Relaxed surfaces of Mg8Ga8F48NO3Rb4KBaH4 (P1)

Miller indices refer to the conventional cell with roughly a = 10.3 Å, b = 10.3 Å, c = 10.2 Å, alpha = 90.1°, beta = 89.9°, gamma = 90.2°. A slab's termination, or an adsorbate's site, needn't be the most stable one. Unless it was free, the lattice is the bulk crystal's, which may come from another functional.

A (-111) slab (2 Ba, 96 F, 16 Ga, 8 H, 2 K, 16 Mg, 2 N, 6 O and 8 Rb atoms), relaxed in r2SCAN with the first 50 atoms held:
156
Lattice="14.503 0 0 -7.2551 12.5264 0 0 0 27.8262" pbc="T T F"
Ga 7.254 1.039 12.047
Mg -1.775 4.18 12.031
Mg 5.495 4.246 12.015
Mg 9.066 4.201 11.996
Ga 0.091 1.03 12.064
Mg 1.9 4.227 12.052
Ga -3.569 7.298 12.115
Ga 3.657 7.337 12.08
Mg -5.43 10.376 12.127
Mg -1.741 10.391 12.133
Mg 1.849 10.42 12.123
Mg 5.5 10.401 12.121
F -5.81 12.329 12.376
F -1.348 12.341 12.419
F 6 12.319 12.425
F 3.689 3.616 12.461
F 10.908 3.559 12.535
F 2.312 6.091 12.514
F 4.99 6.085 12.501
F 7.29 9.784 12.54
F 1.342 12.339 12.477
F -2.248 6.019 12.566
F 9.618 6.017 12.553
F 0.052 9.89 12.626
F 0.138 1.581 13.923
F 7.214 1.567 13.93
F 1.334 3.981 13.938
F 5.984 3.977 13.944
Rb 7.279 7.128 13.889
F -3.615 7.9 13.937
F 3.688 7.909 13.908
F -1.278 3.89 13.957
F 8.606 3.895 13.959
Rb 0.062 7.374 14.02
F -4.953 10.249 14.023
F 5.064 10.212 14.047
F -2.251 10.286 14.034
F 2.325 10.252 14.05
Rb 3.621 1.539 14.613
H 4.416 4.716 14.607
H 2.885 4.759 14.637
Ga 0.09 3.132 15.048
Ga 7.234 3.144 15.044
Ga 3.686 9.445 15.045
Ga -3.597 9.461 15.041
Ba 10.912 3.557 15.216
O 3.662 4.761 15.207
Rb 0.128 11.42 15.572
N 7.297 9.979 15.67
O 7.308 11.045 15.838
F 4.344 4.922 7.644
F 11.626 4.753 7.726
F 7.105 9.874 8.047
F 0.246 9.832 8.104
F -5.855 12.203 8.096
F -1.285 12.239 8.103
F 1.47 12.319 8.115
F 5.873 12.34 8.094
F 2.131 6.279 8.3
H 11.679 0.569 8.438
F 9.275 6.051 8.377
H 10.12 0.729 8.474
Rb -0.942 2.692 8.589
Rb 3.637 10.297 8.676
O 10.955 1.102 8.82
Rb 7.072 2.975 8.792
Ga 0.125 11.417 9.021
Ga 7.221 11.427 9.007
Ba -3.576 11.624 9.138
Ga 10.693 5.237 9.159
Ga 3.536 5.296 9.161
N 0.513 6.934 9.183
O 0.698 7.937 9.551
Rb 7.542 7.807 9.75
F 9.522 4.135 10.087
F 2.306 4.345 10.085
F 4.985 4.536 10.117
F 0.063 0.514 10.204
F 7.288 0.556 10.214
F -2.416 4.445 10.202
F 3.755 6.85 10.183
F -5.886 10.601 10.161
F -1.274 10.701 10.192
F 5.947 10.694 10.219
O 3.663 1.488 10.263
F -3.564 6.765 10.254
F 1.409 10.759 10.253
H 2.856 1.81 10.702
H 4.391 1.801 10.822
K 10.901 0.971 11.483
F 5.966 2.362 11.605
F 0.048 4.757 11.649
F 7.298 4.872 11.641
F -3.589 10.843 11.6
F -1.273 2.29 11.655
F 1.409 2.317 11.671
F 8.583 2.316 11.732
F 2.301 8.532 11.666
F 5.042 8.52 11.673
F 9.523 8.464 11.727
F 3.677 10.933 11.704
F -2.203 8.499 11.777
F 2.249 8.645 16.025
F 9.435 8.689 16.028
F -1.319 2.389 16.056
F 5.896 2.439 16.096
F -0.13 4.855 16.084
F 7.23 4.873 16.105
F 5.007 8.529 16.088
F -2.29 8.605 16.115
F 8.597 2.55 16.155
F -3.474 10.939 16.17
F 3.856 10.873 16.233
F 1.374 2.636 16.255
O 10.865 5.652 16.785
F 9.525 0.202 16.876
F 2.276 0.265 16.855
H -2.887 5.93 17.334
H 10.092 5.916 17.307
F 4.932 0.298 17.518
F 12.252 0.214 17.703
F 10.913 2.536 17.682
F 7.144 8.991 17.695
K 3.537 5.247 17.826
F 1.184 6.601 17.778
Ga -0.082 5.223 17.918
Ga 7.256 5.21 17.949
F 8.505 6.607 17.918
Mg 1.752 8.533 17.882
Mg 9.061 8.544 17.914
Ga -3.8 11.69 17.924
Mg 9.138 1.752 18.045
Mg 12.815 2.03 17.969
Mg 5.512 2.082 17.981
Mg -1.988 8.612 18.031
Mg 5.244 8.55 18
F -0.117 8.964 17.966
Ga 3.485 11.66 17.961
Mg 1.892 1.765 18.062
F 3.643 2.628 18.059
F -1.369 6.552 18.127
F 5.978 6.565 18.199
F -5.162 10.426 18.227
F -1.381 3.969 18.331
F 2.13 10.402 18.257
F 5.914 4.016 18.414
F 0.067 1.6 18.547
F 7.285 1.558 18.46
F 8.539 4.053 18.487
F 3.497 7.872 18.456
F -3.731 7.993 18.534
F 1.222 4.184 18.628
F 4.701 10.323 18.633
F -2.551 10.431 18.574
F 2.865 0.335 19.245
F 10.117 0.376 19.241

A (-111) slab (2 Ba, 96 F, 16 Ga, 8 H, 2 K, 16 Mg, 2 N, 6 O and 8 Rb atoms), relaxed in r2SCAN with the first 64 atoms held:
156
Lattice="14.503 0 0 -7.2551 12.5264 0 0 0 26.5151" pbc="T T F"
H 2.885 1.938 10.906
H 4.435 1.966 10.892
F 1.372 2.353 11.648
F 5.974 2.35 11.635
F 0.045 4.876 11.595
F 7.296 4.902 11.645
F 5.036 8.526 11.635
F -3.587 10.855 11.623
F -1.241 2.307 11.695
F 8.587 2.304 11.683
F 2.295 8.547 11.689
F 9.533 8.48 11.696
F 3.676 10.923 11.718
K 10.928 0.974 11.76
F -2.188 8.5 11.772
Ga 7.254 1.039 12.047
Mg -1.775 4.18 12.031
Mg 5.495 4.246 12.015
Mg 9.066 4.201 11.996
Ga 0.091 1.03 12.064
Mg 1.9 4.227 12.052
Ga -3.569 7.298 12.115
Ga 3.657 7.337 12.08
Mg -5.43 10.376 12.127
Mg -1.741 10.391 12.133
Mg 1.849 10.42 12.123
Mg 5.5 10.401 12.121
F -5.81 12.329 12.376
F -1.348 12.341 12.419
F 6 12.319 12.425
F 3.689 3.616 12.461
F 10.908 3.559 12.535
F 2.312 6.091 12.514
F 4.99 6.085 12.501
F 7.29 9.784 12.54
F 1.342 12.339 12.477
F -2.248 6.019 12.566
F 9.618 6.017 12.553
F 0.052 9.89 12.626
F 0.138 1.581 13.923
F 7.214 1.567 13.93
F 1.334 3.981 13.938
F 5.984 3.977 13.944
Rb 7.279 7.128 13.889
F -3.615 7.9 13.937
F 3.688 7.909 13.908
F -1.278 3.89 13.957
F 8.606 3.895 13.959
Rb 0.062 7.374 14.02
F -4.953 10.249 14.023
F 5.064 10.212 14.047
F -2.251 10.286 14.034
F 2.325 10.252 14.05
Rb 3.621 1.539 14.613
H 4.416 4.716 14.607
H 2.885 4.759 14.637
Ga 0.09 3.132 15.048
Ga 7.234 3.144 15.044
Ga 3.686 9.445 15.045
Ga -3.597 9.461 15.041
Ba 10.912 3.557 15.216
O 3.662 4.761 15.207
Rb 0.128 11.42 15.572
N 7.297 9.979 15.67
F 3.633 3.815 7.863
F 11.01 3.625 7.981
F 9.621 6.006 8.144
F 4.776 6.329 8.103
F 7.23 9.799 8.09
F -1.277 12.099 8.086
F -5.887 12.221 8.113
F 1.432 12.198 8.099
F 5.916 12.322 8.119
F -2.028 5.94 8.2
F 0.238 9.683 8.171
Rb 8.5 2.456 8.295
F 2.087 6.148 8.297
Rb -0.871 2.553 8.36
Rb 2.921 8.857 8.476
H 10.138 0.04 8.771
H 11.724 0.122 8.762
Ga 10.949 5.148 9.02
Ga 3.58 5.232 9.008
Rb 7.269 7.222 9.039
Ga 0.102 11.285 9.02
Ga 7.226 11.363 9.022
N -0.27 6.11 9.12
Ba -3.598 11.79 9.144
O 10.909 0.506 9.169
O -0.257 7.112 9.53
F 4.989 4.545 10.149
F 0.051 0.545 10.245
F 7.306 0.517 10.246
F -2.264 4.324 10.196
F 9.624 4.315 10.176
F 2.367 4.384 10.195
F -5.849 10.7 10.208
F -1.299 10.69 10.235
F 3.596 6.794 10.313
F 1.391 10.717 10.278
F 5.973 10.711 10.254
F -3.518 6.66 10.352
O 3.668 1.434 10.628
O 7.331 11.087 15.623
F 8.611 2.413 16.168
F -1.298 2.453 16.201
F 5.947 2.455 16.221
F -0.018 4.826 16.167
F 7.356 4.804 16.164
F 4.957 8.681 16.241
F -2.219 8.818 16.209
F 2.301 8.778 16.209
F -3.612 11.164 16.178
F 1.385 2.493 16.254
F -4.881 8.755 16.257
F 3.683 11.11 16.251
O 10.936 5.595 16.872
H -2.815 5.901 17.399
H 10.166 5.928 17.355
K 3.661 5.323 17.714
F 10.903 2.587 17.821
F 4.969 0.316 17.88
F 9.568 0.243 17.989
Ga 0.001 5.23 17.959
Ga 7.334 5.218 17.959
F 6.028 6.527 18.02
F 8.63 6.532 18.044
F 1.302 6.557 18.031
Ga -3.596 11.514 17.968
Ga 3.667 11.477 18.036
F 2.419 0.339 18.148
Mg 9.017 2.112 18.061
Mg 12.803 2.127 18.095
Mg 1.786 2.176 18.121
Mg 5.527 2.168 18.089
F -1.275 6.567 18.069
Mg -1.837 8.534 18.063
Mg 1.905 8.497 18.054
Mg 5.447 8.478 18.075
Mg 9.177 8.51 18.106
F 0.038 8.917 18.179
F 3.667 2.69 18.295
F 12.113 0.317 18.392
F 7.308 8.816 18.372
F -1.29 4.044 18.531
F 8.608 4.012 18.524
F 5.998 4.069 18.542
F 1.334 4.095 18.566
F 3.665 7.846 18.601
F 4.97 10.298 18.593
F -4.878 10.357 18.595
F -2.285 10.387 18.597
F 0.042 1.703 18.694
F 7.272 1.667 18.659
F -3.569 7.95 18.666
F 2.391 10.306 18.669

A (1-10) slab (2 Ba, 96 F, 16 Ga, 8 H, 2 K, 16 Mg, 2 N, 6 O and 8 Rb atoms), relaxed in r2SCAN with the first 63 atoms held:
156
Lattice="10.2077 0 0 0.005 14.503 0 0 0 30.0186" pbc="T T F"
O 1.389 3.567 12.423
H 1.077 2.814 12.937
H 1.06 4.344 12.888
F 3.847 5.843 13.047
F 6.559 9.419 13.042
F 3.869 1.278 13.094
F 6.456 2.195 13.138
F 6.471 4.936 13.082
F 3.823 8.539 13.08
Ba 2.377 10.821 13.116
F 6.532 12.201 13.115
F 3.84 13.1 13.115
Ga 7.683 3.574 13.467
Ga 2.623 7.139 13.501
Ga 7.737 10.8 13.462
Ga 2.613 14.498 13.497
F 8.949 4.918 13.84
F 9.039 9.478 13.839
F 1.291 1.246 13.906
F 8.945 2.241 13.854
F 1.286 5.896 13.909
F 1.372 8.508 13.947
F 9.034 12.116 13.851
F 1.371 13.127 13.942
Rb 3.664 3.607 14.78
F 9.413 14.437 15.238
F 3.243 0.015 15.32
Mg 10.157 1.736 15.319
F 0.723 3.541 15.323
F 7.046 3.582 15.284
Mg 10.196 5.33 15.3
F 3.23 7.091 15.318
F 9.403 7.186 15.293
Mg 0.015 9.005 15.344
F 0.815 10.825 15.296
F 7.13 10.796 15.277
Mg 10.187 12.667 15.361
O 6.834 7.168 15.542
Rb 6.377 14.348 15.541
N 7.603 7.179 16.299
F 1.271 1.256 16.731
F 8.886 2.216 16.733
F 8.86 4.969 16.695
F 1.278 5.857 16.718
F 1.343 8.47 16.708
F 8.923 9.42 16.73
F 1.34 13.146 16.719
F 8.94 12.131 16.758
Ga 7.658 3.569 17.112
Ga 7.676 10.789 17.118
Ga 2.596 7.138 17.15
Ga 2.581 14.479 17.158
K 2.467 10.804 17.43
F 6.4 2.224 17.45
F 6.425 4.926 17.481
F 6.471 9.412 17.483
F 6.441 12.151 17.458
F 3.828 13.134 17.522
F 3.789 1.321 17.569
H 1.152 2.795 17.559
H 1.183 4.345 17.564
F 3.775 5.783 17.611
F 3.813 8.477 17.577
F 9.963 14.43 7.632
F 0.341 10.795 7.706
F 0.465 3.548 7.905
F 9.407 7.184 7.944
F 3.409 7.224 8.048
F 2.968 0.159 8.081
F 8.056 4.396 8.113
F 7.983 10.02 8.112
Mg 0.073 12.606 8.212
Mg 0.093 1.707 8.287
Mg 9.898 5.335 8.42
Mg 9.843 9.065 8.363
Rb 6.085 7.255 8.527
O 5.804 0.017 8.785
F 1.37 5.9 9.238
F 1.339 8.541 9.215
F 8.767 2.131 9.308
F 8.849 12.218 9.365
N 6.622 0.215 9.465
F 1.377 13.085 9.486
F 1.243 1.298 9.714
Ga 2.655 7.239 9.707
Ga 2.654 14.472 9.845
Ga 7.806 3.685 9.861
Ga 7.794 10.704 9.878
F 6.379 2.344 10.015
K 2.501 3.653 10.078
F 9.144 9.327 10.126
H 1.594 9.944 10.137
H 1.765 11.498 10.143
F 6.453 12.043 10.088
F 9.235 4.943 10.175
F 6.512 4.955 10.207
F 6.482 9.442 10.229
F 3.849 1.325 10.337
F 3.856 5.874 10.262
F 3.821 8.574 10.317
F 3.908 13.162 10.302
O 1.526 10.74 10.694
F 6.001 14.484 11.465
F 1.96 7.225 11.628
F 5.943 7.19 11.56
Mg 5.276 12.596 11.618
Mg 5.193 1.83 11.681
F 8.203 3.273 11.657
F 4.542 3.607 11.7
Mg 5.191 5.422 11.66
Mg 5.212 8.965 11.666
F 8.311 11.05 11.671
F 1.971 14.363 11.699
F 4.56 10.815 11.807
Rb 8.841 7.199 12.08
Rb 9.12 14.443 12.188
O 1.255 3.565 18.14
F 8.422 3.735 18.854
F 8.367 10.885 18.892
F 5.913 14.395 18.866
Mg 5.214 1.694 18.966
Mg 5.185 5.296 19.001
F 5.934 7.096 18.987
F 1.837 7.245 18.953
Mg 5.215 8.896 18.953
F 4.513 10.756 19.006
Mg 5.233 12.583 18.957
F 1.861 14.478 18.982
F 4.421 3.476 19.17
O 1.122 10.592 19.876
Rb 8.598 14.116 20.041
Rb 8.631 6.741 20.082
H 0.357 10.051 20.135
F 3.835 1.161 20.345
F 6.544 4.675 20.331
F 3.865 8.319 20.281
H 0.979 11.441 20.323
F 6.53 12.032 20.345
F 6.657 2.043 20.398
Ba 2.06 3.341 20.549
F 3.778 5.68 20.495
F 6.407 9.437 20.536
F 3.982 13.076 20.467
Ga 7.908 3.374 20.609
Ga 7.794 10.64 20.649
F 9.325 2.195 20.739
Ga 2.545 7.054 20.672
Ga 2.604 14.269 20.685
F 9.018 9.291 20.857
F 1.246 5.752 20.972
F 1.529 12.921 21.234
F 1.771 1.002 21.723
Rb 3.334 10.563 21.736
F 8.666 11.777 21.71
F 8.649 4.481 21.793
F 2.098 8.023 22.093

A (1-11) slab (2 Ba, 96 F, 16 Ga, 8 H, 2 K, 16 Mg, 2 N, 6 O and 8 Rb atoms), relaxed in r2SCAN with the first 90 atoms held:
156
Lattice="14.503 0 0 7.2408 12.5587 0 0 0 30.4232" pbc="T T F"
F 1.4 0.249 12.322
F 13.207 0.21 12.334
F 14.565 2.817 12.299
F 5.065 6.491 12.343
F 9.517 6.461 12.279
F 12.27 6.461 12.326
F 5.965 0.241 12.374
F 8.646 0.202 12.372
F 7.301 2.77 12.427
F 16.858 6.487 12.374
F 10.944 8.944 12.363
F 18.163 9.032 12.393
Rb 10.877 11.653 13.628
F 3.698 4.672 13.757
F 10.898 4.703 13.755
F 6.014 8.644 13.85
F 8.627 8.585 13.821
F 13.229 8.574 13.828
F 7.393 10.987 13.813
F 14.469 10.998 13.824
F 5.047 2.322 13.911
F 2.306 2.366 13.874
F 9.544 2.395 13.934
F 12.326 2.46 13.891
F 15.842 8.633 13.856
Rb 14.576 4.952 14.226
H 11.69 7.995 14.432
Rb 7.29 4.908 14.501
H 10.14 8.018 14.455
Ga 3.667 3.129 14.891
Ga 10.944 3.175 14.917
O 10.918 7.694 14.937
Ga 7.346 9.408 14.937
Ga 14.509 9.389 14.934
K 18.183 9.139 15.089
Rb 7.397 0.86 15.819
F 2.323 3.945 15.929
F 5 3.934 15.939
F 3.66 1.557 16.001
F 10.949 1.627 16.042
F 9.628 4.005 15.986
F 12.266 4.017 15.979
F 7.344 7.781 16.031
F 14.513 7.785 16.033
F 8.7 10.101 15.997
F 13.163 10.138 15.972
F 6.007 10.15 15.991
F 15.852 10.193 15.954
O 14.577 1.234 16.087
O 18.176 6.923 16.312
H 4.427 6.371 16.549
H 17.399 6.385 16.499
N 14.566 1.421 17.15
F 7.307 3.508 17.335
F 14.558 3.47 17.376
Ba 10.922 7.323 17.448
F 9.557 12.335 17.429
F 12.259 12.333 17.391
F 16.835 12.359 17.418
F 5.994 5.983 17.463
F 8.617 6.024 17.536
F 13.235 6.024 17.542
F 15.847 5.976 17.462
F 18.186 9.936 17.54
F 19.574 12.369 17.456
F 10.923 9.868 17.636
Ga 3.673 0.995 17.844
Mg 5.505 4.071 17.835
Mg 16.414 4.113 17.841
Ga 10.955 1.003 17.858
Mg 9.077 4.068 17.884
Mg 12.739 4.108 17.893
Ga 7.245 7.294 17.894
Ga 14.603 7.302 17.905
Mg 9.08 10.5 17.925
Mg 12.769 10.501 17.909
Mg 16.36 10.482 17.885
Mg 20.01 10.486 17.903
F 2.273 2.215 18.202
F 5.025 2.215 18.249
F 15.9 8.562 18.246
F 14.562 11.13 18.223
F 9.614 2.242 18.298
F 12.324 2.245 18.267
F 3.699 4.698 18.286
F 10.918 4.787 18.316
F 8.643 8.515 18.296
F 13.203 8.522 18.258
F 5.962 8.554 18.298
F 7.298 11.083 18.351
F 10.093 7.312 7.554
F 18.732 8.025 7.65
F 12.681 6.699 8.234
H 19.529 10.229 8.337
F 16.326 6.857 8.48
O 7.44 8.006 8.789
Rb 14.457 9.246 8.809
O 19.476 11.057 8.829
Ga 11.102 7.235 9
Ga 17.923 7.448 9.115
H 20.384 11.291 9.123
N 7.029 7.268 9.466
Rb 14.405 5.363 9.982
F 9.673 7.968 10.008
F 12.186 8.372 10.005
F 11.001 5.678 10.051
F 3.666 5.86 10.073
F 4.972 8.089 10.088
F 16.985 8.721 10.093
F 14.795 11.942 10.152
F 7.085 12.024 10.155
Ba 18.148 11.425 11.142
F 7.304 7.873 11.338
F 14.564 7.818 11.374
F 10.924 1.472 11.53
F 9.628 3.898 11.509
F 12.269 3.938 11.519
F 2.328 4.012 11.489
F 5.01 3.971 11.498
F 3.691 1.584 11.56
F 8.654 10.251 11.572
F 13.217 10.254 11.564
F 5.908 10.248 11.677
F 15.91 10.263 11.768
Ga 3.719 5.24 11.932
Ga 10.884 5.231 11.918
Mg 9.184 8.379 11.868
Mg 12.721 8.381 11.912
Ga 7.347 11.51 11.912
Ga 14.497 11.53 11.919
Mg 1.909 2.141 12.048
Mg 5.493 8.338 12.005
Mg 16.327 8.349 12.013
Mg 9.107 2.148 12.122
Mg 12.748 2.127 12.109
Mg 5.466 2.158 12.069
F 3.83 0.223 19.523
F 10.856 0.281 19.59
F 6.126 4.311 19.747
F 13.263 4.43 19.725
F 7.277 6.769 19.749
Rb 7.196 1.431 19.765
F 8.602 4.126 19.793
F 15.847 4.379 19.771
F 14.476 6.838 19.757
H 10.197 1.12 20.779
Ga 7.457 5.233 20.79
Ga 14.585 5.263 20.81
Rb 3.81 5.729 20.803
K 11.024 4.177 21.209
O 9.709 1.642 21.467
F 8.924 5.686 21.733
F 15.886 5.897 21.882
F 13.349 5.102 22.104
F 6.252 5.309 22.099
H 9.867 1.168 22.287
